Relaxed structures: P63/mmc WB2(0001) on P63/mmc Ru(0001)

7 cells of WB2(0001) on 9 of Ru(0001), with [41-50] along [11-20]; the film is strained by +1.8% and +1.8% in the plane and −0.8% along its normal. The learned potential PET-MAD placed the film on the substrate, for up to three pairs of terminations. DFT then relaxed up to 6 Å on each side of the interface, with the rest of the substrate held and the rest of the film rigid, and the same atoms of each slab alone.

The interface (56 B, 54 Ru and 28 W atoms), relaxed in r2SCAN+rVV10:
138
Lattice="8.0975 0 0 -4.0488 7.0126 0 0 0 38.4" pbc="T T F"
Ru 0.001 1.557 6.675
Ru 2.7 1.557 6.675
Ru 5.399 1.557 6.675
Ru -1.349 3.895 6.675
Ru 1.35 3.895 6.675
Ru 4.05 3.895 6.675
Ru -2.698 6.232 6.675
Ru 0.001 6.232 6.675
Ru 2.7 6.232 6.675
Ru 1.35 0.779 8.727
Ru 4.049 0.779 8.727
Ru 6.748 0.779 8.727
Ru 0 3.117 8.727
Ru 2.699 3.117 8.727
Ru 5.399 3.117 8.727
Ru -1.349 5.455 8.727
Ru 1.35 5.455 8.727
Ru 4.049 5.455 8.727
Ru -0.001 1.557 10.878
Ru 2.699 1.557 10.878
Ru 5.398 1.557 10.878
Ru -1.35 3.895 10.878
Ru 1.349 3.895 10.878
Ru 4.048 3.895 10.878
Ru -2.7 6.232 10.878
Ru -0.001 6.232 10.878
Ru 2.699 6.232 10.878
Ru 1.368 0.772 13.033
Ru 4.054 0.766 13.031
Ru 6.776 0.76 13.035
Ru 0.015 3.093 13.032
Ru 2.706 3.113 13.019
Ru 5.413 3.091 13.023
Ru -1.324 5.428 13.033
Ru 1.372 5.45 13.031
Ru 4.08 5.446 13.021
Ru 5.413 1.505 15.132
Ru 0.004 1.55 15.131
Ru 2.679 1.584 15.139
Ru -1.367 3.851 15.137
Ru 1.314 3.907 15.126
Ru 4.057 3.885 15.1
Ru 2.745 6.222 15.141
Ru -2.657 6.252 15.136
Ru 0.007 6.226 15.151
Ru 5.32 3.015 17.193
Ru 2.666 3.222 17.184
Ru 4.197 5.394 17.195
Ru 3.988 0.737 17.263
Ru 6.824 0.697 17.319
Ru 1.393 0.852 17.337
Ru -0.076 3.101 17.321
Ru -1.276 5.401 17.27
Ru 1.367 5.516 17.268
W 5.246 0.597 19.49
W -0.004 1.567 19.519
W 2.914 2.352 19.5
W 5.958 3.689 19.503
W 0.586 4.525 19.499
W 3.275 5.653 19.499
W -1.775 6.598 19.494
B 4.657 2.258 21.025
B 2.323 4.199 21.026
B -2.927 5.247 21.021
B 0.004 6.24 21.014
B 6.942 0.247 21.07
B 1.721 1.216 21.071
B -0.557 3.223 21.072
B 5.206 0.571 21.688
B 0 1.561 21.716
B 2.906 2.562 21.678
B 5.775 3.581 21.678
B 0.588 4.562 21.692
B 3.463 5.555 21.675
B -1.748 6.565 21.688
W 6.939 0.232 23.28
W 1.738 1.231 23.28
W 4.632 2.238 23.272
W -0.576 3.24 23.282
W 2.319 4.23 23.273
W -2.895 5.239 23.272
W 0.003 6.241 23.268
B 5.207 0.566 24.837
B 3.471 0.9 24.838
B 0.001 1.568 24.837
B 6.363 1.902 24.838
B 2.893 2.57 24.837
B 1.158 2.904 24.838
B 5.785 3.571 24.837
B 4.05 3.905 24.838
B 0.579 4.573 24.837
B -1.156 4.907 24.838
B 3.471 5.575 24.837
B 1.736 5.909 24.838
B -1.734 6.577 24.837
B -3.469 6.911 24.838
W 6.942 0.232 26.402
W 1.736 1.234 26.402
W 4.628 2.235 26.402
W -0.578 3.237 26.402
W 2.314 4.239 26.402
W -2.891 5.241 26.402
W 0.001 6.243 26.402
B 5.209 0.565 27.96
B 0.003 1.567 27.96
B 2.896 2.569 27.96
B 5.787 3.571 27.96
B 0.582 4.573 27.96
B 3.474 5.574 27.96
B -1.732 6.576 27.96
B 6.942 0.232 28.611
B 1.737 1.234 28.611
B 4.628 2.236 28.611
B -0.577 3.238 28.611
B 2.315 4.239 28.611
B -2.891 5.241 28.611
B 0.001 6.243 28.611
W 5.207 0.569 30.192
W 0.001 1.571 30.192
W 2.893 2.572 30.192
W 5.785 3.574 30.192
W 0.579 4.576 30.192
W 3.471 5.578 30.192
W -1.734 6.58 30.192
B 6.942 0.232 31.745
B 3.472 0.901 31.73
B 1.737 1.234 31.745
B 6.364 1.903 31.73
B 4.629 2.235 31.745
B 1.159 2.905 31.73
B -0.577 3.237 31.745
B 4.051 3.907 31.73
B 2.315 4.239 31.745
B -1.155 4.909 31.73
B -2.89 5.241 31.745
B 1.737 5.91 31.73
B 0.001 6.243 31.745
B -3.468 6.912 31.73

The strained slab of P63/mmc WB2(0001) alone (56 B and 28 W atoms), relaxed in r2SCAN+rVV10:
84
Lattice="8.0975 0 0 -4.0488 7.0126 0 0 0 25.6" pbc="T T F"
W 5.191 0.549 6.69
W -0.014 1.551 6.69
W 2.878 2.552 6.69
W 5.77 3.554 6.69
W 0.564 4.556 6.69
W 3.456 5.558 6.69
W -1.75 6.559 6.69
B 6.926 0.214 8.162
B 1.72 1.216 8.162
B 4.612 2.217 8.162
B -0.594 3.219 8.162
B 2.298 4.221 8.162
B -2.907 5.223 8.162
B -0.015 6.225 8.162
B 5.189 0.544 8.801
B -0.017 1.546 8.801
B 2.875 2.548 8.801
B 5.767 3.55 8.801
B 0.562 4.552 8.801
B 3.453 5.553 8.801
B -1.752 6.555 8.801
W 6.931 0.211 10.415
W 1.726 1.213 10.415
W 4.617 2.215 10.415
W -0.588 3.216 10.415
W 2.304 4.218 10.415
W -2.902 5.22 10.415
W -0.01 6.222 10.415
B 5.192 0.55 11.977
B 3.457 0.884 11.978
B -0.013 1.552 11.977
B 6.349 1.886 11.978
B 2.879 2.554 11.977
B 1.144 2.888 11.978
B 5.771 3.556 11.977
B 4.035 3.89 11.978
B 0.565 4.558 11.977
B -1.17 4.892 11.978
B 3.457 5.559 11.977
B 1.722 5.893 11.978
B -1.748 6.561 11.977
B -3.484 6.895 11.978
W 6.927 0.216 13.542
W 1.722 1.218 13.542
W 4.614 2.22 13.542
W -0.592 3.222 13.542
W 2.3 4.224 13.542
W -2.905 5.225 13.542
W -0.013 6.227 13.542
B 5.195 0.55 15.101
B -0.011 1.552 15.101
B 2.881 2.554 15.101
B 5.773 3.555 15.101
B 0.568 4.557 15.101
B 3.46 5.559 15.101
B -1.746 6.561 15.101
B 6.928 0.217 15.752
B 1.722 1.218 15.752
B 4.614 2.22 15.752
B -0.591 3.222 15.752
B 2.301 4.224 15.752
B -2.905 5.226 15.752
B -0.013 6.228 15.752
W 5.192 0.553 17.332
W -0.013 1.555 17.332
W 2.879 2.557 17.332
W 5.771 3.559 17.332
W 0.565 4.561 17.332
W 3.457 5.562 17.332
W -1.748 6.564 17.332
B 6.928 0.216 18.886
B 3.458 0.886 18.87
B 1.722 1.218 18.886
B 6.35 1.888 18.87
B 4.614 2.22 18.886
B 1.144 2.89 18.87
B -0.591 3.222 18.886
B 4.036 3.891 18.87
B 2.301 4.224 18.886
B -1.169 4.893 18.87
B -2.905 5.225 18.886
B 1.723 5.895 18.87
B -0.013 6.227 18.886
B -3.483 6.897 18.87
